Relaxed structures: Pnma GdAlO3(001) on Immm CsS(101)

2 cells of GdAlO3(001) on 2 of CsS(101), with [010] along [010]; the film is strained by −1.0% and −2.8% in the plane and +1.1% along its normal. The learned potential PET-MAD placed the film on the substrate, for up to three pairs of terminations. DFT then relaxed up to 6 Å on each side of the interface, with the rest of the substrate held and the rest of the film rigid, and the same atoms of each slab alone.

The interface (28 Al, 20 Cs, 28 Gd, 84 O and 20 S atoms), relaxed in r2SCAN+rVV10:
180
Lattice="4.2618 5.9651 0 -8.349 5.9651 0 0 0 51.84" pbc="T T F"
Cs -6.675 4.771 6.701
Cs -0.369 4.771 6.701
S 1.467 2.15 7.819
S -3.601 3.867 7.805
S 2.705 3.867 7.805
S -0.577 8.115 7.819
Cs -1.696 1.216 8.972
Cs -3.74 7.181 8.972
Cs -4.605 3.295 11.068
Cs 1.7 3.295 11.068
S -1.478 2.35 12.251
S -4.746 6.602 12.251
S 1.559 6.602 12.251
S -3.522 8.315 12.251
Cs -7.921 5.659 13.426
Cs -1.615 5.659 13.426
Cs -2.521 1.801 15.519
Cs -4.564 7.766 15.519
S 0.61 0.858 16.694
S -2.658 5.11 16.694
S 3.648 5.11 16.694
S -1.434 6.823 16.694
Cs -5.832 4.167 17.87
Cs 0.473 4.167 17.87
Cs -0.432 0.309 19.963
Cs -2.476 6.274 19.963
S -0.569 3.618 21.138
S -5.651 5.331 21.138
S 0.655 5.331 21.138
S -2.613 9.583 21.138
Cs -3.72 2.685 22.084
Cs -5.788 8.617 22.087
Cs -0.168 4.593 24.535
Cs -6.429 4.655 24.535
Cs -1.311 0.997 25.029
Cs -3.396 6.904 25.03
S -0.187 7.811 25.249
S -5.217 9.598 25.247
S -3.434 3.659 25.47
S -6.602 8.05 25.474
O -0.344 4.654 27.445
O -6.533 4.815 27.446
O -2.244 1.764 27.54
O -4.416 7.552 27.54
O 2.228 5.19 27.995
O -1.944 8.176 27.996
Gd 0.028 6.813 28.074
Gd -4.194 9.731 28.073
Gd -2.155 3.786 28.427
Gd -6.3 6.811 28.427
Al 0.97 3.914 28.522
Al -1.144 9.779 28.523
Al 3.056 6.757 28.627
Al -3.158 6.886 28.626
O 0.117 2.199 28.658
O -4.059 5.178 28.657
O -1.742 6.118 29.536
O 0.077 8.665 29.513
O -5.929 9.086 29.516
O -4.107 11.63 29.533
O 0.345 4.568 30.058
O 2.22 7.165 30.125
O -3.813 7.547 30.123
O -1.962 10.163 30.061
O -2.038 3.735 30.706
O -6.211 6.721 30.706
Al -3.148 2.268 31.108
Gd -0.123 2.375 31.133
Gd 2.285 5.127 31.111
Al -7.329 5.251 31.092
Gd -4.304 5.35 31.133
Al -1.01 5.268 31.089
Gd -1.864 8.146 31.111
Al -5.182 8.245 31.105
O -0.006 6.79 31.507
O -4.181 9.771 31.507
O -0.002 0.371 32.233
O 1.815 2.902 32.242
O -4.179 3.351 32.232
O -2.362 5.881 32.243
O -2.083 1.886 32.649
O -0.286 4.37 32.618
O -6.251 4.859 32.627
O -4.472 7.355 32.64
O 2.063 5.317 33.361
O -2.112 8.299 33.361
Gd -2.242 3.888 33.729
Gd -6.416 6.87 33.729
Al -1.057 0.781 33.754
Al -5.231 3.763 33.754
Al 1.074 3.763 33.754
Gd 0.216 6.621 33.784
Al -3.1 6.746 33.754
Gd -3.958 9.604 33.784
O 0.086 2.21 34.15
O -4.088 5.192 34.15
O -1.733 6.113 34.881
O 0.099 8.608 34.854
O -5.907 9.096 34.881
O -4.076 11.59 34.854
O 0.355 4.621 35.267
O 2.187 7.117 35.292
O -3.82 7.603 35.267
O -1.988 10.099 35.292
O -2.002 3.701 35.998
O -6.176 6.684 35.998
Al -3.145 2.272 36.393
Gd -0.155 2.398 36.419
Gd 2.303 5.131 36.364
Al -7.319 5.255 36.393
Al -1.014 5.255 36.393
Gd -4.329 5.38 36.419
Gd -1.871 8.114 36.364
Al -5.188 8.237 36.393
O -0.025 6.808 36.786
O -4.199 9.791 36.786
O -0.039 0.411 37.49
O 1.794 2.906 37.516
O -4.213 3.393 37.49
O -2.381 5.888 37.516
O -2.126 1.902 37.929
O -0.294 4.397 37.904
O -6.301 4.884 37.929
O -4.469 7.38 37.904
O 2.063 5.317 38.633
O -2.112 8.299 38.633
Al -1.057 0.781 39.027
Al -5.231 3.763 39.027
Al 1.074 3.763 39.027
Gd -2.242 3.888 39.001
Al -3.1 6.746 39.027
Gd -6.416 6.87 39.001
Gd 0.216 6.621 39.057
Gd -3.958 9.604 39.057
O 0.086 2.21 39.422
O -4.088 5.192 39.422
O -1.709 6.127 40.122
O 0.072 8.607 40.112
O -5.883 9.11 40.122
O -4.102 11.589 40.112
O 0.376 4.649 40.539
O 2.144 7.111 40.549
O -3.799 7.631 40.539
O -2.031 10.094 40.549
O -1.987 3.695 41.217
O -6.161 6.678 41.217
Gd 2.28 5.152 41.641
Gd -1.894 8.134 41.641
Al -3.136 2.271 41.656
Gd -0.163 2.391 41.658
Al -1.013 5.244 41.659
Al -7.311 5.254 41.656
Gd -4.337 5.374 41.658
Al -5.187 8.226 41.659
O -0.049 6.816 42.084
O -4.224 9.798 42.084
O -0.036 0.401 42.663
O 1.762 2.907 42.67
O -4.21 3.384 42.663
O -2.413 5.89 42.67
O -2.083 1.827 43.186
O -0.246 4.39 43.18
O -6.258 4.809 43.186
O -4.42 7.372 43.18
Al -0.876 0.754 44.218
Al 1.159 3.6 44.22
Al -5.05 3.737 44.218
O 2.009 5.347 44.167
Al -3.015 6.583 44.22
O -2.166 8.329 44.167
Gd 0.114 6.707 44.308
Gd -4.06 9.689 44.308
Gd -2.046 3.744 44.492
Gd -6.221 6.727 44.492
O -0.163 2.396 44.799
O -4.338 5.378 44.799
O -1.667 5.82 45.196
O 0.371 8.678 45.195
O -5.842 8.803 45.196
O -3.803 11.66 45.195

The strained slab of Pnma GdAlO3(001) alone (28 Al, 28 Gd and 84 O atoms), relaxed in r2SCAN+rVV10:
140
Lattice="4.2618 5.9651 0 -8.349 5.9651 0 0 0 30.72" pbc="T T F"
O -2.394 1.815 6.487
O -0.339 4.695 6.486
O -6.569 4.798 6.487
O -4.514 7.677 6.486
O 2.321 5.125 6.961
O -1.853 8.108 6.962
Gd 0.051 6.748 7.305
Gd -4.124 9.73 7.305
Gd -2.124 3.796 7.399
Gd -6.298 6.778 7.399
O 0.116 2.197 7.518
Al 0.982 3.928 7.476
O -4.058 5.18 7.518
Al 3.021 6.781 7.478
Al -3.193 6.911 7.476
Al -1.153 9.764 7.478
O -1.855 6.11 8.58
O 0.038 8.756 8.577
O -6.029 9.092 8.581
O -4.136 11.739 8.577
O 0.336 4.651 8.997
O 2.132 7.162 9.001
O -3.838 7.634 8.997
O -2.042 10.144 9.001
O -1.989 3.702 9.671
O -6.164 6.685 9.671
Gd -0.09 2.347 10.046
Gd -4.265 5.329 10.046
Al -3.151 2.282 10.084
Gd 2.276 5.161 10.075
Al -7.326 5.264 10.084
Al -1.022 5.261 10.081
Gd -1.898 8.143 10.075
Al -5.196 8.243 10.081
O -0.026 6.803 10.475
O -4.2 9.786 10.475
O 0.015 0.39 11.214
O 1.801 2.877 11.224
O -4.16 3.372 11.214
O -2.374 5.859 11.224
O -2.078 1.867 11.594
O -0.277 4.373 11.584
O -6.252 4.849 11.594
O -4.452 7.355 11.584
O 2.068 5.313 12.33
O -2.107 8.295 12.33
Al -1.052 0.777 12.723
Al -5.226 3.76 12.723
Al 1.079 3.759 12.724
Gd -2.237 3.884 12.698
Al -3.095 6.742 12.724
Gd -6.411 6.867 12.698
Gd 0.221 6.618 12.754
Gd -3.953 9.6 12.754
O 0.091 2.206 13.119
O -4.083 5.188 13.119
O 0.104 8.604 13.824
O -4.071 11.586 13.824
O -1.728 6.109 13.85
O -5.902 9.092 13.85
O 0.36 4.617 14.236
O -3.815 7.599 14.236
O 2.192 7.113 14.262
O -1.983 10.095 14.262
O -1.997 3.697 14.967
O -6.171 6.68 14.967
Gd 2.308 5.127 15.333
Gd -1.866 8.11 15.333
Al -3.14 2.268 15.362
Gd -0.15 2.394 15.388
Al -7.314 5.251 15.362
Al -1.009 5.251 15.362
Gd -4.324 5.377 15.388
Al -5.183 8.233 15.362
O -0.02 6.805 15.756
O -4.194 9.787 15.756
O -0.034 0.407 16.46
O 1.799 2.902 16.486
O -4.208 3.389 16.46
O -2.376 5.884 16.486
O -2.121 1.898 16.898
O -0.289 4.393 16.873
O -6.296 4.88 16.898
O -4.464 7.376 16.873
O 2.068 5.313 17.603
O -2.107 8.295 17.603
Al -1.052 0.777 17.996
Al -5.226 3.76 17.996
Al 1.079 3.759 17.997
Gd -2.237 3.884 17.971
Gd 0.221 6.618 18.026
Al -3.095 6.742 17.997
Gd -6.411 6.867 17.971
Gd -3.953 9.6 18.026
O 0.091 2.206 18.392
O -4.083 5.188 18.392
O -1.704 6.123 19.091
O 0.077 8.603 19.082
O -5.878 9.106 19.091
O -4.097 11.585 19.082
O 0.381 4.645 19.509
O 2.149 7.107 19.519
O -3.794 7.628 19.509
O -2.026 10.09 19.519
O -1.982 3.691 20.186
O -6.156 6.674 20.186
Al -3.131 2.268 20.625
Gd -0.158 2.387 20.627
Gd 2.285 5.148 20.61
Al -1.008 5.24 20.629
Al -7.306 5.25 20.625
Gd -4.332 5.37 20.627
Gd -1.889 8.13 20.61
Al -5.182 8.223 20.629
O -0.044 6.812 21.054
O -4.219 9.794 21.054
O -0.031 0.398 21.633
O 1.767 2.904 21.639
O -4.205 3.38 21.633
O -2.408 5.886 21.639
O -0.241 4.386 22.15
O -4.415 7.369 22.15
O -2.078 1.823 22.155
O -6.253 4.805 22.155
O 2.014 5.343 23.136
O -2.161 8.326 23.136
Al -0.871 0.751 23.188
Al 1.165 3.597 23.189
Al -5.045 3.733 23.188
Al -3.01 6.579 23.189
Gd 0.119 6.703 23.277
Gd -4.055 9.685 23.277
Gd -2.041 3.74 23.461
Gd -6.216 6.723 23.461
O -0.158 2.392 23.769
O -4.333 5.375 23.769
O -1.662 5.817 24.165
O 0.376 8.674 24.165
O -5.837 8.799 24.165
O -3.798 11.656 24.165

The interface (28 Al, 20 Cs, 28 Gd, 84 O and 20 S atoms), relaxed in r2SCAN+rVV10:
180
Lattice="4.2618 5.9651 0 -8.349 5.9651 0 0 0 51.84" pbc="T T F"
Cs -6.675 4.771 6.522
Cs -0.369 4.771 6.522
S 1.467 2.15 7.641
S -3.601 3.867 7.626
S 2.705 3.867 7.626
S -0.577 8.115 7.641
Cs -1.696 1.216 8.794
Cs -3.74 7.181 8.794
Cs -4.605 3.295 10.889
Cs 1.7 3.295 10.889
S -1.478 2.35 12.072
S -4.746 6.602 12.072
S 1.559 6.602 12.072
S -3.522 8.315 12.072
Cs -7.921 5.659 13.247
Cs -1.615 5.659 13.247
Cs -2.521 1.801 15.341
Cs -4.564 7.766 15.341
S 0.61 0.858 16.516
S -2.658 5.11 16.516
S 3.648 5.11 16.516
S -1.434 6.823 16.516
Cs -5.832 4.167 17.691
Cs 0.473 4.167 17.691
Cs -0.432 0.309 19.785
Cs -2.476 6.274 19.785
S -0.569 3.618 20.96
S -5.651 5.331 20.96
S 0.655 5.331 20.96
S -2.613 9.583 20.96
Cs -5.731 8.596 21.364
Cs -3.735 2.669 21.913
Cs -6.338 4.739 24.352
Cs -0.203 4.729 24.433
S -5.307 9.764 24.355
S -6.496 8.075 24.561
Cs -1.097 0.955 24.95
Cs -3.345 7.247 25.305
S 0.095 8.042 25.346
S -3.63 3.928 26.162
O -6.234 5.187 27.427
O -1.339 5.962 27.413
O -1.729 2.062 27.455
O -5.344 8.918 27.552
O 2.597 5.56 28.032
O -1.768 8.582 28.004
Gd 0.525 7.045 28.188
Al -4.96 4.148 28.316
Gd -1.716 4.019 28.423
Al 1.803 3.994 28.532
Gd -5.856 7.033 28.526
Gd -3.632 9.988 28.483
Al -0.745 1.131 28.588
O -3.757 5.714 28.625
Al -2.422 6.995 28.551
O 0.543 2.6 28.662
O -3.746 3.066 29.416
O -7.922 6.073 29.584
O 0.637 5.07 29.652
O -3.512 8.022 29.839
O -1.386 6.655 29.908
O -5.77 4.581 30
O -5.628 9.613 30.001
O -1.587 1.603 30.091
O -1.591 4.103 30.719
O -5.758 7.077 30.792
Al -2.67 2.634 31.136
Gd 0.418 2.719 31.115
Al -0.544 5.624 31.103
Gd -3.778 5.716 31.102
Gd -1.467 8.569 31.11
Al -6.844 5.608 31.155
Gd 2.654 5.577 31.151
Al -4.718 8.6 31.186
O 0.535 7.114 31.532
O -3.644 10.102 31.538
O 0.446 0.725 32.249
O -3.731 3.708 32.212
O -1.846 6.155 32.367
O -6.013 9.133 32.411
O 0.286 4.679 32.513
O -3.913 7.66 32.583
O -1.607 2.241 32.674
O -5.769 5.206 32.66
O 2.553 5.663 33.392
O -1.621 8.645 33.392
Al -0.566 1.127 33.785
Al -4.74 4.11 33.785
Al 1.565 4.109 33.786
Gd -1.751 4.234 33.76
Gd 0.707 6.968 33.816
Al -2.61 7.092 33.786
Gd -5.925 7.217 33.76
Gd -3.467 9.95 33.816
O 0.577 2.556 34.181
O -3.597 5.538 34.181
O -3.672 2.989 34.886
O -7.847 5.972 34.886
O -1.242 6.459 34.912
O -5.416 9.442 34.912
O -1.584 1.498 35.323
O -5.759 4.481 35.323
O 0.846 4.967 35.298
O -3.329 7.949 35.298
O -1.511 4.048 36.029
O -5.686 7.03 36.029
Al -2.654 2.619 36.424
Gd 0.336 2.744 36.45
Gd 2.794 5.477 36.395
Al -6.828 5.601 36.424
Al -0.523 5.601 36.424
Gd -3.839 5.727 36.45
Gd -1.38 8.46 36.395
Al -4.697 8.584 36.424
O 0.466 7.155 36.818
O -3.709 10.137 36.818
O 0.452 0.757 37.522
O 2.285 3.252 37.547
O -3.722 3.74 37.522
O -1.89 6.234 37.547
O 0.197 4.743 37.935
O -3.978 7.726 37.935
O -1.635 2.248 37.96
O -5.81 5.23 37.96
O 2.553 5.663 38.664
O -1.621 8.645 38.664
Gd -1.751 4.234 39.033
Gd -5.925 7.217 39.033
Al -0.566 1.127 39.058
Al -4.74 4.11 39.058
Al 1.565 4.109 39.058
Gd 0.707 6.968 39.088
Al -2.61 7.092 39.058
Gd -3.467 9.95 39.088
O 0.577 2.556 39.454
O -3.597 5.538 39.454
O -3.692 2.97 40.132
O -7.867 5.952 40.132
O -1.271 6.514 40.235
O -5.445 9.497 40.235
O 0.84 5.045 40.487
O -3.335 8.028 40.487
O -1.576 1.503 40.62
O -5.75 4.485 40.62
O -1.559 4.069 41.242
O -5.733 7.051 41.242
Al -2.637 2.611 41.681
Gd 0.403 2.7 41.7
Gd 2.764 5.486 41.691
Al -6.812 5.594 41.681
Al -0.515 5.59 41.676
Gd -3.771 5.682 41.7
Gd -1.411 8.468 41.691
Al -4.69 8.572 41.676
O 0.511 7.125 42.1
O -3.663 10.107 42.1
O 0.43 0.705 42.696
O -3.744 3.688 42.696
O 0.259 4.555 42.917
O -3.915 7.538 42.917
O -1.761 6.197 42.997
O -5.935 9.179 42.997
O -1.586 2.206 43.349
O -5.761 5.188 43.349
O 2.596 5.618 44.163
O -1.578 8.601 44.163
Al -0.353 1.115 44.282
Al -4.528 4.098 44.282
Al 1.306 4.243 44.304
Al -2.869 7.226 44.304
Gd 0.634 7.161 44.344
Gd -3.54 10.143 44.344
Gd -1.623 4.265 44.448
Gd -5.797 7.248 44.448
O 0.628 2.627 44.772
O -3.547 5.61 44.772
O -3.406 3.089 45.292
O 0.144 5.281 45.336
O -7.58 6.072 45.292
O -4.031 8.264 45.336

The strained slab of Pnma GdAlO3(001) alone (28 Al, 28 Gd and 84 O atoms), relaxed in r2SCAN+rVV10:
140
Lattice="4.2618 5.9651 0 -8.349 5.9651 0 0 0 32" pbc="T T F"
O -1.277 6.05 7.048
O -5.452 9.033 7.048
O -1.951 2.21 7.08
O -6.125 5.193 7.08
O 2.564 5.644 7.672
O -1.61 8.626 7.673
Gd 0.509 7.096 7.933
Gd -3.665 10.079 7.934
Al -0.811 1.234 8.103
Gd -1.649 4.134 8.067
Al 1.75 4.066 8.072
Al -4.986 4.217 8.103
Al -2.425 7.048 8.072
Gd -5.824 7.116 8.067
O 0.454 2.688 8.187
O -3.721 5.671 8.187
O -3.735 3.163 9.091
O -7.909 6.145 9.09
O 0.568 5.117 9.246
O -3.606 8.1 9.246
O -1.547 6.649 9.56
O -5.721 9.631 9.56
O -1.603 1.641 9.675
O -5.778 4.623 9.675
O -1.581 4.127 10.35
O -5.755 7.109 10.35
Al -2.69 2.68 10.729
Gd 0.411 2.758 10.671
Gd 2.647 5.61 10.711
Al -6.865 5.662 10.729
Gd -3.763 5.741 10.671
Al -0.578 5.66 10.721
Al -4.752 8.643 10.721
Gd -1.528 8.593 10.711
O 0.487 7.163 11.088
O -3.687 10.146 11.088
O 0.42 0.771 11.807
O -3.755 3.754 11.807
O -1.847 6.174 11.991
O -6.021 9.157 11.991
O 0.286 4.718 12.096
O -3.889 7.7 12.096
O -1.644 2.267 12.268
O -5.819 5.249 12.268
O 2.537 5.7 12.969
O -1.638 8.683 12.969
Gd -1.768 4.272 13.338
Gd -5.942 7.254 13.338
Al -0.583 1.165 13.363
Al -4.757 4.147 13.363
Al 1.548 4.147 13.363
Gd 0.691 7.005 13.393
Al -2.626 7.129 13.363
Gd -3.484 9.988 13.393
O 0.561 2.593 13.758
O -3.614 5.576 13.758
O -3.689 3.026 14.463
O -7.863 6.009 14.463
O -1.259 6.497 14.49
O -5.433 9.479 14.49
O -1.601 1.535 14.901
O -5.775 4.518 14.901
O 0.829 5.004 14.875
O -3.346 7.987 14.875
O -1.528 4.085 15.607
O -5.702 7.067 15.607
Al -2.67 2.656 16.002
Gd 0.319 2.782 16.027
Gd 2.777 5.515 15.972
Al -6.845 5.638 16.002
Al -0.539 5.638 16.001
Gd -3.855 5.764 16.027
Gd -1.397 8.497 15.972
Al -4.714 8.621 16.001
O 0.449 7.192 16.395
O -3.725 10.175 16.395
O 0.436 0.794 17.099
O 2.268 3.289 17.125
O -3.739 3.777 17.099
O -1.906 6.272 17.125
O -1.652 2.285 17.538
O 0.18 4.781 17.512
O -5.827 5.268 17.538
O -3.995 7.763 17.512
O 2.537 5.7 18.242
O -1.638 8.683 18.242
Al -0.583 1.165 18.635
Al -4.757 4.147 18.635
Al 1.548 4.147 18.636
Gd -1.768 4.272 18.61
Al -2.626 7.129 18.636
Gd -5.942 7.254 18.61
Gd 0.691 7.005 18.666
Gd -3.484 9.988 18.666
O 0.561 2.593 19.031
O -3.614 5.576 19.031
O -3.709 3.007 19.709
O -7.883 5.989 19.709
O -1.288 6.552 19.812
O -5.462 9.534 19.812
O 0.823 5.083 20.064
O -3.351 8.065 20.064
O -1.593 1.54 20.197
O -5.767 4.523 20.197
O -1.575 4.106 20.819
O -5.75 7.088 20.819
Al -2.654 2.649 21.258
Gd 0.386 2.737 21.278
Gd 2.747 5.523 21.269
Al -6.828 5.631 21.258
Al -0.532 5.627 21.253
Gd -3.788 5.72 21.278
Gd -1.427 8.506 21.269
Al -4.706 8.61 21.253
O 0.495 7.162 21.677
O -3.68 10.145 21.677
O 0.414 0.742 22.273
O -3.761 3.725 22.273
O 0.243 4.593 22.494
O -3.932 7.575 22.494
O -1.778 6.234 22.574
O -5.952 9.217 22.574
O -1.603 2.243 22.926
O -5.777 5.226 22.926
O 2.58 5.656 23.741
O -1.595 8.638 23.741
Al -0.37 1.153 23.859
Al -4.545 4.135 23.859
Al 1.289 4.281 23.881
Gd 0.618 7.198 23.921
Al -2.885 7.263 23.881
Gd -3.557 10.181 23.921
Gd -1.639 4.303 24.025
Gd -5.814 7.285 24.025
O 0.611 2.665 24.35
O -3.563 5.647 24.35
O -3.422 3.127 24.87
O 0.127 5.318 24.914
O -7.597 6.109 24.87
O -4.047 8.301 24.914
